Relaxed point defects in ZnMg2BN3 (P63/mmc)

Each is one defect in a periodic cell, named by the atoms that it adds and removes. Nearby atoms may have rearranged, and its site needn't be the most stable one. Unless it was free, the lattice is the bulk crystal's, which may come from another functional.

One N vacancy (B18Mg36N53Zn18, net moment 0.6 μB), relaxed in r2SCAN:
125
Lattice="-10.3322 0 0 5.1661 -8.9479 0 0 0 16.4807" pbc="T T T"
B -3.444 -5.965 0.001
B 0 -5.966 0.005
B 3.444 -5.965 0.001
B -5.166 -2.982 0.002
B -1.722 -2.982 0.005
B 1.722 -2.982 0.005
B -6.887 0 0.002
B -3.445 0 0.002
B 0 -0.001 0.001
N -3.443 -5.965 1.342
N 0 -5.966 1.344
N 3.443 -5.965 1.342
N -8.609 -2.982 1.344
N -5.166 -2.982 1.341
N -1.723 -2.982 1.344
N -6.888 0 1.341
N -3.444 0 1.341
N 0 -0.001 1.342
Mg -5.166 -6.96 1.965
Mg -1.721 -6.964 2.018
Mg 1.721 -6.964 2.018
Mg -6.885 -3.974 2.018
Mg -3.447 -3.974 2.018
Mg 0 -3.977 2.017
Mg -8.606 -0.993 2.018
Mg -5.166 -0.994 2.018
Mg -1.726 -0.993 2.018
Zn -5.166 -8.938 4.12
N -1.735 -6.961 4.12
N 1.735 -6.961 4.12
Zn -6.88 -5.97 4.12
Zn -3.452 -5.97 4.12
Zn 0 -5.959 4.12
N -6.88 -3.987 4.12
N -3.452 -3.987 4.12
N 0 -3.977 4.12
Zn -5.166 -2.978 4.12
Zn -1.717 -2.986 4.12
Zn 1.717 -2.986 4.12
N -8.615 -0.982 4.12
N -5.166 -0.994 4.12
N -1.717 -0.982 4.12
Zn -6.884 -0.002 4.12
Zn -3.448 -0.002 4.12
Mg -1.721 -6.964 6.223
Mg 1.721 -6.964 6.223
Mg -6.885 -3.974 6.223
Mg -3.447 -3.974 6.223
Mg 0 -3.977 6.223
Mg -8.606 -0.993 6.223
Mg -5.166 -0.994 6.222
Mg -1.726 -0.993 6.223
Mg -5.166 -6.96 6.275
N -3.443 -5.965 6.899
N 0 -5.966 6.896
N 3.443 -5.965 6.899
N -8.609 -2.982 6.896
N -5.166 -2.982 6.9
N -1.723 -2.982 6.896
N -6.888 0 6.9
N -3.444 0 6.9
N 0 -0.001 6.899
B -3.444 -5.965 8.239
B 0 -5.966 8.235
B 3.444 -5.965 8.239
B -5.166 -2.982 8.238
B -1.722 -2.982 8.235
B 1.722 -2.982 8.235
B -6.887 0 8.238
B -3.445 0 8.238
B 0 -0.001 8.239
N -3.445 -5.966 9.574
N 0 -5.966 9.571
N 3.445 -5.966 9.574
N -5.166 -2.983 9.574
N -1.722 -2.983 9.571
N 1.722 -2.983 9.571
N -6.888 0 9.574
N -3.444 0 9.574
N 0 0.001 9.574
Mg -3.442 -7.955 10.267
Mg 0 -7.954 10.265
Mg 3.442 -7.955 10.267
Mg -5.166 -4.969 10.267
Mg -1.72 -4.97 10.265
Mg 1.72 -4.97 10.265
Mg -6.888 -1.989 10.265
Mg -3.444 -1.989 10.265
Mg 0 -1.991 10.265
N -3.444 -7.954 12.361
N 0 -7.954 12.361
N 3.444 -7.954 12.361
Zn -3.444 -5.965 12.361
Zn 0 -5.966 12.361
Zn 3.444 -5.965 12.361
N -5.166 -4.971 12.361
N -1.722 -4.971 12.361
N 1.722 -4.971 12.361
Zn -5.166 -2.981 12.361
Zn -1.722 -2.982 12.361
Zn 1.722 -2.982 12.361
N -6.888 -1.989 12.361
N -3.444 -1.989 12.361
N 0 -1.989 12.361
Zn -6.887 -0.001 12.361
Zn -3.445 -0.001 12.361
Zn 0 -0.001 12.361
Mg -3.442 -7.955 14.454
Mg 0 -7.954 14.456
Mg 3.442 -7.955 14.454
Mg -5.166 -4.969 14.454
Mg -1.72 -4.97 14.456
Mg 1.72 -4.97 14.456
Mg -6.888 -1.989 14.456
Mg -3.444 -1.989 14.456
Mg 0 -1.991 14.456
N -3.445 -5.966 15.147
N 0 -5.966 15.15
N 3.445 -5.966 15.147
N -5.166 -2.983 15.147
N -1.722 -2.983 15.15
N 1.722 -2.983 15.15
N -6.888 0 15.147
N -3.444 0 15.147
N 0 0.001 15.147
